Relaxed surfaces of CaHf15O31 (P1)

Miller indices refer to the conventional cell with roughly a = 9.5 Å, b = 8.5 Å, c = 9.5 Å, alpha = 110.8°, beta = 113.8°, gamma = 108.0°. A slab's termination, or an adsorbate's site, needn't be the most stable one. Unless it was free, the lattice is the bulk crystal's, which may come from another functional.

A (11-3) slab (4 Ca, 60 Hf and 124 O atoms), relaxed in r2SCAN with the first 81 atoms held:
188
Lattice="13.5423 0 0 -6.6002 13.1919 0 0 0 27.0671" pbc="T T F"
O 8.42 2.653 11.208
O 10.074 6.14 11.199
O -1.593 9.387 11.199
O 1.682 2.692 11.296
O 5.081 9.385 11.382
Hf 8.656 4.675 11.564
Hf 1.867 4.949 11.619
Hf 5.327 11.543 11.554
Hf -1.403 11.565 11.592
O 11.782 0.329 11.832
Hf 0.149 1.31 11.833
O 1.679 6.986 11.841
Hf 3.622 7.905 11.807
Hf -3.037 8.05 11.837
O 4.974 0.409 11.879
Hf 6.926 1.283 11.888
Hf 10.505 1.922 12.016
Hf 3.638 2.011 12.026
O -1.179 2.756 12.021
Hf 0.414 8.602 12.02
Hf 6.953 8.737 12.021
O 5.618 2.911 12.114
O -4.534 9.384 12.099
O 2.329 9.487 12.108
Ca -1.443 4.972 12.219
Hf 5.417 4.971 12.243
Hf -4.658 11.503 12.206
Hf 2.111 11.549 12.281
O 2.225 0.452 12.564
O 8.992 0.51 12.591
O 5.675 7.182 12.569
O -1.172 7.325 12.593
O 6.869 10.658 12.748
O 10.092 3.873 12.808
O 3.475 4.043 12.789
O 0.137 10.615 12.762
O 7.411 4.893 13.142
O -2.737 11.263 13.123
O 4.038 11.375 13.176
O 0.692 4.566 13.262
O 6.885 1.023 13.811
O 3.493 7.523 13.824
O -3.385 7.561 13.805
O 0.076 1.082 13.872
O 10.704 1.744 14.242
O 0.635 8.341 14.195
O 7.364 8.367 14.199
O 3.345 2.015 14.346
O 5.221 5.261 14.346
O -4.909 11.719 14.355
O 1.895 11.758 14.444
O -1.648 5.259 14.53
Hf 1.927 0.549 14.711
Hf -1.402 7.417 14.702
Hf 5.41 7.439 14.74
Hf 8.68 0.823 14.766
O 8.492 2.861 14.989
Hf 10.435 3.78 14.955
Hf 3.776 3.925 14.984
O -1.547 9.396 14.979
O 5.187 9.476 15.026
Hf 7.139 10.35 15.036
Hf 0.362 10.377 14.98
Hf 7.228 4.477 15.168
Hf 0.224 4.612 15.168
O 2.279 5.259 15.246
Hf -2.824 10.988 15.163
Hf 3.851 11.078 15.173
O -0.966 11.822 15.168
O 9.142 5.361 15.256
O 5.831 11.977 15.261
Ca 5.37 0.846 15.366
Hf 12.231 0.846 15.391
Hf 2.156 7.378 15.354
Hf 8.924 7.423 15.429
O -1.054 3.056 15.716
O 5.641 3.199 15.741
O 2.438 9.518 15.711
O -4.337 9.576 15.738
O 0.14 6.533 15.895
O 6.95 6.49 15.909
O 7.112 9.095 7.352
O 10.098 2.526 7.532
O 3.306 2.709 7.573
O 0.094 9.353 7.579
O 7.062 3.445 7.941
O 11.896 0.235 8.02
O 0.261 3.411 8.011
O 1.784 6.728 8.033
O -2.943 10.066 7.992
O 5.006 0.242 8.067
O 3.115 10.339 8.073
O 5.432 6.707 8.25
O 8.616 6.698 8.186
O 8.624 0.078 8.417
Hf 1.772 8.76 8.412
O 2.015 0.394 8.526
Hf 11.851 2.438 8.484
Hf 5.023 2.496 8.474
O -1.274 6.985 8.549
Hf 8.566 9.045 8.479
Hf 0.119 5.358 8.717
Hf 6.909 5.378 8.69
O -5.142 11.152 8.68
Hf -3.196 11.983 8.683
Hf 3.733 12.112 8.703
O -1.884 4.525 8.799
Ca 5.416 9.004 8.782
Hf 8.697 2.48 8.896
Hf 1.91 2.473 8.99
O 4.986 4.419 9.038
Hf 3.645 6.029 8.993
Hf -1.357 9.096 8.961
Hf 7.083 12.709 8.97
Hf 0.119 12.852 8.976
Hf 10.338 6.128 9.07
O 8.972 4.483 9.455
O 2.177 4.586 9.475
O -1.133 11.289 9.463
O 5.56 11.327 9.456
O 6.69 1.521 9.635
O -0.05 1.482 9.667
O 3.407 7.98 9.652
O -3.228 8.121 9.691
O 10.547 2.024 9.962
O 3.806 2.111 10.025
O 0.597 8.856 9.996
O 7.391 8.619 10.088
O 0.059 5.277 10.626
O -3.334 11.758 10.649
O 3.335 11.829 10.632
O 6.851 5.395 10.704
O -6.183 12.447 11.015
O 0.555 12.49 11.017
O 3.887 5.877 11.074
O 3.681 13.098 15.946
O -3.232 12.973 15.96
O 0.688 0.691 16.312
O 4.115 7.114 16.297
O -2.645 7.191 16.328
O 7.565 0.475 16.454
O 3.358 3.355 16.881
O 0.234 10 16.942
O 10.245 3.488 16.966
O 7.054 10.1 16.978
O 0.611 4.251 17.255
O 7.452 4.301 17.283
O -2.571 10.854 17.322
O 11.982 1.162 17.428
O 1.893 7.578 17.43
O 8.718 7.619 17.52
O 3.699 10.974 17.477
O 5.17 1.146 17.652
Hf 5.432 3.229 17.94
Hf -1.368 3.25 18.006
Hf 0.462 6.179 18.031
Hf 7.201 6.28 18.015
Hf 2.169 9.603 17.968
Hf -2.842 12.827 17.999
O 5.273 5.25 18.111
Hf -4.692 9.88 18.08
Hf 4.083 12.849 18.064
Hf 0.48 0.371 18.307
Hf 7.07 0.371 18.343
Hf 3.913 6.817 18.29
Hf -2.803 7.007 18.291
O -1.468 5.322 18.403
O -4.735 11.979 18.362
O 2.445 1.167 18.544
Hf 2.287 3.261 18.535
O -0.777 7.752 18.466
Hf -0.997 9.926 18.508
Hf 9.025 3.561 18.557
O 5.855 7.523 18.69
O 8.965 0.011 18.922
O 7.252 2.341 18.881
O 2.231 5.49 18.916
O -2.909 8.902 18.946
Ca 5.75 9.835 18.889
O -1.005 12.13 18.897
O 0.258 2.341 18.963
O 9.034 5.529 18.988
O 3.571 8.662 19.03
O 5.82 12.363 18.959
O 10.719 2.943 19.362
O 4.058 3.211 19.376
O 0.831 9.98 19.357
O 7.805 9.588 19.571

A (11-3) slab (4 Ca, 60 Hf and 124 O atoms), relaxed in r2SCAN with the first 86 atoms held:
188
Lattice="13.5423 0 0 -6.6002 13.1919 0 0 0 28.1585" pbc="T T F"
O 0.338 3.425 11.595
O 7.151 3.4 11.591
O -2.922 9.994 11.637
O 11.737 0.32 11.741
O 3.261 10.266 11.741
O 1.607 6.778 11.75
O 8.411 6.817 11.839
O 4.868 0.318 11.925
Hf 5.114 2.476 12.097
Hf 11.927 2.498 12.135
Hf 1.843 8.8 12.106
Hf 8.596 9.074 12.161
Hf -3.191 12.031 12.35
O -1.84 4.535 12.421
O 4.969 4.454 12.374
Hf 0.113 5.408 12.431
Hf 6.878 5.436 12.376
O -5.134 11.112 12.384
Hf 3.692 12.175 12.379
O 8.795 0.318 12.641
Hf 3.692 6.047 12.558
Hf 10.367 6.137 12.569
O 5.551 6.881 12.563
Hf 7.144 12.727 12.563
Hf 0.14 12.863 12.563
O 2.116 0.42 12.651
Hf 8.672 2.437 12.749
O -1.195 7.036 12.656
Hf 1.898 2.482 12.824
Hf -1.396 9.096 12.786
Ca 5.286 9.097 12.762
O 2.179 4.635 13.133
O 8.954 4.577 13.106
O -1.138 11.307 13.112
O 5.557 11.45 13.136
O -0.076 1.549 13.305
O 6.656 1.591 13.29
O -3.338 8.168 13.332
O 3.279 7.999 13.35
O 10.593 2.196 13.665
O 3.825 2.308 13.719
O 0.598 9.019 13.685
O 7.422 8.692 13.805
O 3.344 11.687 14.347
O 0.071 5.148 14.354
O 6.805 5.207 14.414
O -3.321 11.648 14.366
O -6.178 12.467 14.738
O 0.551 12.492 14.742
O 3.891 5.869 14.784
O 8.42 2.653 14.898
O 10.074 6.14 14.889
O -1.593 9.387 14.888
O 1.682 2.692 14.986
O 5.081 9.385 15.072
Hf 5.327 11.543 15.244
Hf 8.656 4.675 15.254
Hf 1.867 4.949 15.309
Hf -1.403 11.565 15.282
O 11.782 0.329 15.522
Hf 0.149 1.31 15.523
O 1.679 6.986 15.531
Hf 3.622 7.905 15.497
Hf -3.037 8.05 15.527
O 4.974 0.409 15.569
Hf 6.926 1.283 15.578
Hf 10.505 1.922 15.706
Hf 3.638 2.011 15.716
O -1.179 2.756 15.71
Hf 0.414 8.602 15.71
Hf 6.953 8.737 15.711
O 5.618 2.911 15.804
O -4.534 9.384 15.789
O 2.329 9.487 15.798
Ca -1.443 4.972 15.909
Hf 5.417 4.971 15.933
Hf -4.658 11.503 15.896
Hf 2.111 11.549 15.971
O 2.225 0.452 16.254
O 8.992 0.51 16.281
O 5.675 7.182 16.259
O -1.172 7.325 16.283
O 6.869 10.658 16.438
O 10.092 3.873 16.498
O 3.475 4.043 16.479
O 0.137 10.615 16.452
O 13.412 0.118 8.058
O 3.315 6.731 8.05
O 10.036 6.71 8.12
O 3.426 1.039 8.414
O 0.198 7.498 8.467
O 2.02 11.204 8.485
O 10.394 0.984 8.569
O -1.78 4.284 8.608
O 5.063 4.364 8.606
O 7 7.561 8.575
O -5.024 10.885 8.645
O -1.366 10.892 8.819
Hf 1.626 0.008 8.965
O 8.003 1.92 8.955
Hf -1.768 6.487 9.02
Hf 5.042 6.574 9.006
O 8.746 4.426 9.109
O 1.965 4.515 9.056
O 1.361 2.104 9.208
Hf 3.366 2.904 9.223
Hf 10.197 2.95 9.201
O 4.831 8.721 9.248
O 5.426 11.144 9.228
Hf 2.038 13.127 9.183
Hf -0.066 9.377 9.259
Hf 6.888 9.525 9.26
Hf 1.904 6.558 9.412
Hf 12.091 0.031 9.502
Hf 0.073 3.647 9.531
Hf 6.815 3.613 9.5
Hf 8.639 6.58 9.541
O -1.88 8.527 9.494
Hf -3.237 10.207 9.529
Ca -1.508 13.161 9.519
Hf 3.526 10.257 9.57
O 2.043 8.781 9.913
O 12.165 2.219 10.032
O 5.335 2.252 10.027
O 8.929 8.701 10.013
O -0.124 5.603 10.185
O 6.709 5.595 10.194
O -3.429 12.152 10.231
O 3.457 12.314 10.297
O 3.763 6.34 10.522
O -6.208 13.015 10.545
O -3.006 6.215 10.571
O 0.612 12.772 10.581
O 9.938 2.642 11.151
O 3.154 2.704 11.202
O 6.794 9.386 11.159
O -0.016 9.486 11.253
O 7.42 4.709 16.841
O -2.665 11.25 16.841
O 4.025 11.449 16.853
O 0.748 4.58 16.993
O -0.005 0.924 17.504
O -3.422 7.518 17.48
O 3.397 7.46 17.492
O 6.94 1.044 17.57
O 7.493 8.283 17.646
O 10.713 1.709 17.817
O 0.672 8.449 17.803
O 3.509 1.884 17.99
O 5.197 5.252 17.996
O -4.928 11.703 17.992
O 1.872 11.841 18.079
O -1.657 5.238 18.214
Hf 8.912 0.802 18.328
Hf 1.933 0.484 18.485
Hf -1.565 7.36 18.524
O 5.097 9.463 18.455
Hf 3.868 3.793 18.584
Hf 10.488 3.765 18.557
Hf 0.407 10.384 18.554
Hf 5.47 7.425 18.729
Hf 7.16 10.137 18.717
Hf 7.207 4.386 18.819
O -1.463 9.407 18.789
Hf -2.861 10.952 18.829
Hf 3.917 11.074 18.795
Hf 0.259 4.507 18.877
Hf 2.227 7.665 19.048
Hf 12.371 0.793 19.105
O 8.617 2.686 19.055
O 9.169 5.165 19.05
O 5.872 11.817 19.129
Ca 5.317 0.81 19.155
Hf 8.82 7.503 19.177
O -0.827 11.763 19.246
O -4.33 9.634 19.316
O -1.239 2.996 19.421
O 0.462 6.444 19.397
O 5.581 3.162 19.471
O 2.149 4.091 19.454
O 7.019 6.233 19.498
O 2.259 9.694 19.468
O 3.703 13.063 19.541
O -3.209 12.821 19.556
O 0.614 0.822 19.928
O 3.925 7.162 19.964
O -2.867 7.288 19.961
O 6.965 8.629 19.988

A (10-1) slab (2 Ca, 30 Hf and 62 O atoms), relaxed in r2SCAN with the first 45 atoms held:
94
Lattice="8.4974 0 0 -2.2268 8.2696 0 0 0 31.1263" pbc="T T F"
O 2.742 6.576 11.804
O -0.401 2.492 11.89
Hf 1.565 1.845 12.428
Hf 4.729 6.027 12.4
O 5.686 3.868 12.461
O 0.339 8.028 12.517
O 3.665 2.122 12.718
O 6.813 6.219 12.811
Hf 4.662 0.001 12.916
Hf -0.736 4.245 12.979
O 4.31 7.658 13.426
O 1.236 3.56 13.594
O 0.694 0.783 13.799
O 3.806 4.949 13.883
Hf 4.702 3.079 14.227
Hf -0.562 7.372 14.437
O 1.682 6.967 14.578
O 4.99 1.101 14.73
O 6.672 3.312 14.826
O -0.161 5.257 14.818
Ca 7.33 0.849 14.928
Hf 2.029 4.918 14.947
O 6.211 7.059 15.512
O 3.238 3.22 15.615
O 2.423 0.393 15.85
Hf 2.194 8.071 16.38
Hf -0.794 3.945 16.491
O 3.186 5.996 16.547
O 0.051 1.986 16.653
O 1.236 4.211 16.795
O 6.451 0.046 16.94
Hf 2.14 2.096 16.972
Hf 5.156 6.458 17.055
O -1.428 5.573 17.509
O 4.053 1.442 17.579
O 6.462 2.904 17.76
O 1.159 6.941 17.752
Hf 7.63 1.172 18.385
Hf 2.298 5.277 18.429
O 1.382 0.752 18.543
O 4.495 4.927 18.562
O 2.623 3.177 18.783
O 5.753 7.369 18.798
Hf -0.537 6.931 18.88
Hf 4.817 2.79 18.967
O 2.595 0.812 7.679
O 5.78 5.015 7.669
O -0.254 2 8.631
Hf 7.312 4.071 8.604
O 2.878 6.147 8.599
Hf 1.93 8.172 8.6
O 6.291 0.048 8.827
O 0.923 4.188 8.784
Hf 1.731 2.111 8.99
Hf 4.877 6.266 8.989
O 3.808 1.54 9.657
O 6.952 5.659 9.724
O 6.213 2.947 9.774
O 0.839 7.084 9.81
Hf 7.331 1.164 10.313
Hf 1.977 5.289 10.28
O 1.107 0.84 10.534
O 4.245 4.97 10.476
O 2.349 3.25 10.758
O 5.501 7.372 10.79
Hf 4.539 2.883 10.935
Hf -0.816 7.003 11.027
O 5.648 1.139 11.524
O 0.309 5.258 11.577
O 0.557 5.219 19.484
O 5.947 1.106 19.661
O -0.051 2.502 19.708
O 2.97 6.342 20.142
Hf 1.859 1.842 20.319
O 6.02 3.875 20.422
O 0.587 8.039 20.434
Hf 5.022 5.866 20.487
O -1.445 6.232 20.736
O 3.977 2.099 20.876
Hf -0.307 4.136 20.997
Hf 2.591 8.245 21.109
O 0.725 0.702 21.524
O 1.572 3.474 21.489
O 4.596 7.521 21.618
Hf 5.38 3.004 22.12
O 4.475 4.785 22.276
Hf -0.398 7.248 22.325
O 7.373 2.773 22.448
Ca 2.257 5.246 22.65
O -0.018 5.319 22.642
Hf 7.66 0.674 22.718
O 1.576 7.407 22.698
O 5.534 1.1 22.785
O -1.787 7.825 23.727

A (100) slab (2 Ca, 30 Hf and 62 O atoms), relaxed in r2SCAN with the first 41 atoms held:
94
Lattice="8.5642 0 0 -3.3135 8.8842 0 0 0 28.5098" pbc="T T F"
O 1.506 0.768 11.467
Hf 1.03 2.845 11.521
O -1.04 3.263 11.538
Hf 3.669 7.337 11.469
O 1.57 7.748 11.545
Hf 3.783 0.748 11.836
Hf 6.462 5.223 11.776
O 5.65 7.06 12.235
O 7.414 0.182 12.456
O 2.984 2.558 12.464
O 1.462 4.552 12.61
Hf 6.592 1.979 13.025
Hf 0.66 6.397 13.022
O 5.485 3.851 13.107
Hf 3.5 4.407 13.102
O -0.449 8.326 13.296
O 2.994 6.5 13.374
Hf -2.561 8.746 13.351
O 0.29 2.011 13.474
O -1.023 5.481 13.485
O 4.912 0.931 13.61
O 4.95 7.869 14.9
O 6.884 2.355 15.091
O 3.788 4.72 15.129
O 1.017 6.922 15.057
Hf 3.809 0.153 15.193
O 1.662 0.625 15.238
Ca 6.336 4.626 15.17
Hf 0.355 2.433 15.516
Hf 3.17 6.946 15.493
O 0.05 4.333 15.904
O 2.441 8.764 16.02
O 4.127 1.944 16.126
O -1.679 6.417 16.282
Hf -2.479 8.137 16.693
Hf 3.445 3.724 16.898
O -0.369 1.216 17.006
Hf 6.103 1.675 17.008
O 2.342 5.645 17.029
Hf 0.196 6.059 17.01
O -0.204 8.241 17.113
O 2.565 4.212 7.511
Ca 4.061 0.996 7.735
O -1.13 3.48 7.671
O 1.524 7.732 7.747
O 1.712 1.38 7.842
O 4.759 6.025 7.791
Hf -1.763 5.393 8.11
Hf 0.945 3.332 8.206
Hf 3.463 7.694 8.188
O 6.489 0.805 8.305
O 0.229 5.305 8.62
O -1.35 7.333 8.605
O 4.714 2.863 8.7
Hf 3.737 4.538 9.081
Hf 1.274 0.236 9.441
Hf 6.546 2.414 9.528
O 2.715 6.524 9.64
Hf 0.631 7.05 9.568
O 0.086 2.048 9.697
O 3.368 0.201 9.823
O 6.135 4.647 9.755
O 4.726 8.116 9.786
O 2.08 3.624 9.956
O 5.501 1.67 11.138
O -0.406 6.203 11.131
O 4.156 5.211 11.3
O 1.709 2.706 17.227
O 5.523 3.697 17.327
O 4.332 7.143 17.316
O 5.154 0.817 18.591
O -0.769 5.215 18.599
O -2.21 8.714 18.709
O 3.634 4.315 18.85
Hf 0.593 1.952 18.902
O 7.11 2.428 18.94
Hf 3.215 6.416 18.91
O 1.164 6.865 18.936
Hf 0.157 8.743 19.348
Hf 6.099 4.295 19.437
O 2.54 1.666 19.775
O 5.155 6.094 19.815
O 1.001 3.628 19.903
O 3.622 8.077 19.943
Hf 6.18 1.086 20.346
Hf 0.257 5.532 20.367
Hf -2.878 7.96 20.39
Hf 3.005 3.515 20.505
O -0.914 7.409 20.633
O 5.011 2.963 20.672
O -0.175 0.995 20.767
O 2.365 5.415 20.906
O 4.592 0.165 20.981
O -1.316 4.603 21.04

A (1-31) slab (4 Ca, 60 Hf and 124 O atoms), relaxed in r2SCAN with the first 80 atoms held:
188
Lattice="14.5197 0 0 6.0822 13.6098 0 0 0 25.9285" pbc="T T F"
O 8.192 4.144 10.816
O 15.54 4.253 10.816
O 11.302 11.177 10.846
O 11.615 5.159 10.892
O 18.648 11.169 11.043
O 7.374 12.074 11.011
O 4.35 5.38 11.086
O 14.663 12.126 11.066
Hf 5.978 10.538 11.226
Hf 13.524 4.333 11.317
Hf 16.616 11.108 11.346
Hf 2.902 3.794 11.416
Hf 9.315 11.091 11.355
Hf 10.124 3.778 11.481
Hf 6.321 4.556 11.466
Hf 13.172 10.651 11.533
Hf 4.97 0.946 11.612
Hf 12.31 1.108 11.578
Ca 11.947 7.429 11.588
Hf 8.142 7.913 11.613
Hf 15.328 7.922 11.573
Hf 1.628 0.588 11.67
Hf 8.928 0.591 11.685
Hf 4.653 7.463 11.684
O 5.043 2.984 11.895
O 13.976 6.349 12.011
O 6.578 6.522 12.05
O 9.554 13.192 12.035
O 16.932 13.248 12.088
O 6.942 0.716 12.152
O 14.162 0.538 12.256
O 9.887 7.406 12.295
O 17.221 7.513 12.264
O 7.77 9.887 12.417
O 11.972 3.092 12.463
O 15.055 9.881 12.476
O 1.896 2.362 12.71
O 9.151 2.378 12.726
O 4.988 9.305 12.691
O 12.163 9.346 12.728
O 2.548 4.824 13.201
O 9.777 4.854 13.202
O 12.81 11.706 13.253
O 14.077 4.157 13.379
O 6.947 4.321 13.416
O 9.863 10.981 13.435
O 17.125 10.938 13.465
O 4.965 0.699 13.737
O 4.651 6.718 13.692
O 7.624 13.294 13.662
O 14.972 13.403 13.662
O 12.22 0.921 13.932
O 11.998 6.71 13.888
O 15.244 7.614 13.857
O 8.013 7.666 13.911
Hf 13.848 6.078 14.071
Hf 9.966 6.649 14.191
Hf 17.185 6.632 14.2
Hf 12.956 13.484 14.163
Hf 14.191 0.097 14.311
Hf 9.556 12.928 14.326
Hf 16.854 12.945 14.262
Ca 5.297 2.97 14.433
Hf 8.677 3.463 14.418
Hf 6.522 6.192 14.378
Hf 11.742 10.258 14.424
Hf 12.522 3.004 14.529
Hf 16.012 3.454 14.458
Hf 8.36 9.742 14.53
Hf 15.579 9.738 14.516
Hf 18.922 10.096 14.457
O 18.994 12.135 14.74
O 7.326 1.889 14.857
O 14.448 2.063 14.895
O 17.423 8.733 14.881
O 10.282 8.789 14.933
O 6.374 9.866 14.997
O 3.237 2.947 15.141
O 10.571 3.054 15.11
O 13.594 9.689 15.102
O 9.611 0.161 7.634
O 2.5 0.174 7.68
O 5.554 6.827 7.71
O 12.676 13.064 7.695
O 20.25 13.315 7.769
O 11.848 2.208 7.912
O 9.753 6.111 7.861
O 17.06 6.211 7.874
O 7.721 8.712 7.858
O 14.842 8.681 7.851
O 18.353 9.369 7.941
O 4.712 2.093 7.989
O 8.067 2.85 8.064
O 15.455 2.951 8.115
O 11.171 9.836 8.128
Hf 6.457 1.3 8.377
Hf 9.953 1.877 8.532
Hf 5.699 8.658 8.464
Hf 13.613 1.495 8.622
Hf 2.715 1.904 8.551
Hf 9.388 8.148 8.61
Hf 16.719 8.235 8.615
Ca 18.582 11.816 8.633
Hf 13.068 8.975 8.652
Hf 7.359 12.608 8.767
Hf 8.261 4.866 8.867
Hf 15.668 4.952 8.87
Hf 11.57 5.428 8.863
Hf 4.391 5.708 8.856
Hf 11.298 11.786 8.865
Hf 14.725 12.521 8.876
O 13.548 5.045 8.977
O 11.722 7.402 9.067
O 6.138 10.803 9.09
O 10.133 4.005 9.245
O 13.3 10.963 9.161
O 3.056 4.07 9.262
O 6.232 4.749 9.33
O 16.454 11.739 9.334
O 9.333 11.815 9.307
O 1.011 0.777 9.715
O 8.211 0.752 9.679
O 4.046 7.513 9.693
O 5.478 0.202 9.82
O 12.594 0.229 9.804
O 8.421 6.779 9.861
O 15.682 6.828 9.869
O 9.225 9.231 10.345
O 16.427 9.283 10.347
O 13.383 2.571 10.39
O 6.182 8.607 10.499
O 3.168 1.77 10.574
O 10.407 1.804 10.569
O 13.566 8.777 10.551
O 15.639 5.445 15.248
O 8.434 5.445 15.296
O 11.402 12.19 15.286
O 12.857 4.872 15.487
O 8.561 11.524 15.521
O 15.792 11.525 15.479
O 5.547 4.883 15.568
O 10.581 0.314 16.031
O 3.179 0.385 15.97
O 6.222 7.275 16.048
O 13.5 13.29 16.132
O 10.552 6.449 16.177
O 3.263 6.516 16.166
O 6.306 13.438 16.267
O 12.543 2.362 16.581
O 8.367 8.961 16.564
O 15.537 8.976 16.597
O 18.877 9.926 16.58
O 8.606 3.207 16.696
O 5.307 2.245 16.834
O 15.85 3.245 16.759
O 11.61 9.978 16.852
Hf 7.185 1.524 17.045
Hf 10.507 2.231 17
Hf 3.282 2.28 17.032
Hf 10.262 8.309 17.033
Hf 6.279 9.195 17.006
Hf 17.525 8.275 17.141
Hf 13.612 9.314 17.098
Hf 14.478 1.556 17.289
Hf 8.943 5.343 17.344
Hf 16.22 5.314 17.341
Hf 12.397 5.515 17.307
Hf 5.265 5.804 17.282
Hf 8.215 12.576 17.277
Hf 15.481 12.594 17.273
Hf 11.899 12.202 17.36
O 12.551 7.58 17.462
Ca 19.127 12.208 17.722
O 10.783 4.284 17.831
O 3.529 4.401 17.775
O 6.792 11.041 17.769
O 13.776 11.185 17.817
O 9.113 0.991 17.944
O 14.217 5.199 17.907
O 1.918 0.985 18.028
O 7.046 5.324 17.989
O 4.853 7.837 18.024
O 9.991 12.09 17.972
O 16.945 11.887 18.166
O 6.313 0.213 18.31
O 9.48 7.035 18.326
O 16.509 7.039 18.299
O 13.499 0.626 18.568
